Relaxed structures: ScInO2Se

Hydrostatic pressure was applied to ScInO2Se. The atoms and the lattice relaxed at each pressure.

ScInO2Se (P2/m), at 5 GPa, relaxed in PBEsol (VASP):
{"group": "P2/m", "cell": {"a": 4.145, "b": 3.35, "c": 6.002, "beta": 108.77}, "sites": [["In", "1d", 0.5, 0, 0], ["O", "2n", 0.186, 0.5, 0.8473], ["Sc", "1f", 0, 0.5, 0.5], ["Se", "1g", 0.5, 0, 0.5]]}

ScInO2Se (P2/m), at 10 GPa, relaxed in PBEsol (VASP):
{"group": "P2/m", "cell": {"a": 4.067, "b": 3.317, "c": 5.9, "beta": 108.27}, "sites": [["In", "1d", 0.5, 0, 0], ["O", "2n", 0.1802, 0.5, 0.8502], ["Sc", "1f", 0, 0.5, 0.5], ["Se", "1g", 0.5, 0, 0.5]]}

ScInO2Se (P2/m), at 15 GPa, relaxed in PBEsol (VASP):
{"group": "P2/m", "cell": {"a": 4.001, "b": 3.288, "c": 5.825, "beta": 107.95}, "sites": [["In", "1d", 0.5, 0, 0], ["O", "2n", 0.1756, 0.5, 0.852], ["Sc", "1f", 0, 0.5, 0.5], ["Se", "1g", 0.5, 0, 0.5]]}

ScInO2Se (P2/m), at 20 GPa, relaxed in PBEsol (VASP):
{"group": "P2/m", "cell": {"a": 3.944, "b": 3.262, "c": 5.764, "beta": 107.7}, "sites": [["In", "1d", 0.5, 0, 0], ["O", "2n", 0.1719, 0.5, 0.8534], ["Sc", "1f", 0, 0.5, 0.5], ["Se", "1g", 0.5, 0, 0.5]]}
